Relaxed point defects in WSc2Ti6N9 (R3m)

Each is one defect in a periodic cell, named by the atoms that it adds and removes. Nearby atoms may have rearranged, and its site needn't be the most stable one. Unless it was free, the lattice is the bulk crystal's, which may come from another functional.

One N vacancy (N26Sc6Ti18W3), relaxed in r2SCAN:
53
Lattice="-9.0953 0 0 4.5476 7.8767 0 -4.5476 -2.6256 -7.4664" pbc="T T T"
N -10.593 -2.616 -7.457
N -7.598 -2.616 -7.457
N -12.11 0.011 -7.457
N -6.081 0.011 -7.457
N -10.612 2.605 -7.457
N -7.578 2.605 -7.457
N -4.548 2.626 -7.462
N -9.095 0 -7.445
W -4.548 -1.009 -6.333
W -7.695 4.443 -6.333
W -1.4 4.443 -6.333
Ti -10.618 -0.879 -6.243
Ti -7.573 -0.879 -6.243
Ti -9.095 1.758 -6.243
Ti -6.035 1.767 -6.238
Ti -3.061 1.767 -6.238
Ti -4.548 4.343 -6.238
N -9.095 -1.712 -5.027
N -10.578 0.856 -5.027
N -7.613 0.856 -5.027
N -4.548 0.899 -5.042
N -6.043 3.489 -5.042
N -3.052 3.489 -5.042
N 0 3.529 -5.007
N -1.491 6.112 -5.007
N 1.491 6.112 -5.007
Ti -9.095 0 -3.676
Sc -6.066 0.004 -3.725
Sc -3.029 0.004 -3.725
Sc -7.577 2.621 -3.725
Sc -1.518 2.621 -3.725
Sc -6.058 5.251 -3.725
Sc -3.037 5.251 -3.725
Ti 0 5.251 -3.694
Ti -4.548 2.626 -3.648
N 0 1.723 -2.43
N -6.032 1.768 -2.422
N -3.063 1.768 -2.422
N -4.548 4.34 -2.422
N -1.479 4.397 -2.428
N 1.479 4.397 -2.428
N -3.055 7.015 -2.43
N 0 6.959 -2.428
N 3.055 7.015 -2.43
Ti -7.578 0.876 -1.191
Ti -4.548 0.874 -1.206
Ti -1.517 0.876 -1.191
Ti -6.065 3.502 -1.206
Ti -3.03 3.502 -1.206
Ti 0 3.479 -1.183
Ti -4.548 6.125 -1.191
Ti -1.534 6.137 -1.183
Ti 1.534 6.137 -1.183
